Relaxed crystal structures

GeSeS (P-4), relaxed in r2SCAN+rVV10:
{"group": "P-4", "cell": {"a": 5.663, "c": 9.389}, "sites": [["Ge", "1a", 0, 0, 0], ["Ge", "1d", 0.5, 0.5, 0.5], ["Ge", "2g", 0, 0.5, 0.2392], ["S", "4h", 0.2313, 0.2519, 0.1177], ["Se", "4h", 0.7479, 0.2459, 0.3679]]}

SiTeS (Cc), relaxed in r2SCAN+rVV10:
{"group": "Cc", "cell": {"a": 8.304, "b": 8.793, "c": 5.928, "beta": 129.44}, "sites": [["Si", "4a", 0, 0.8892, 0], ["Te", "4a", 0.3831, 0.8652, 0.2535], ["S", "4a", 0.8972, 0.902, 0.2529]]}

CsAgS (P4/nmm), relaxed in r2SCAN:
{"group": "P4/nmm", "origin": 2, "cell": {"a": 4.535, "c": 8.198}, "sites": [["Cs", "2c", 0.25, 0.25, 0.6583], ["Ag", "2a", 0.75, 0.25, 0], ["S", "2c", 0.25, 0.25, 0.1819]]}

RbCuS (Cmcm), relaxed in r2SCAN+rVV10:
{"group": "Cmcm", "cell": {"a": 4.912, "b": 14.428, "c": 4.941}, "sites": [["Rb", "4c", 0, 0.3506, 0.25], ["Cu", "4a", 0, 0, 0], ["S", "4c", 0, 0.1216, 0.25]]}

KCuS (I4/mmm), relaxed in r2SCAN+rVV10:
{"group": "I4/mmm", "cell": {"a": 10.581, "c": 6.267}, "sites": [["K", "8j", 0.2011, 0.5, 0], ["Cu", "8h", 0.131, 0.131, 0], ["S", "8i", 0.2834, 0, 0]]}
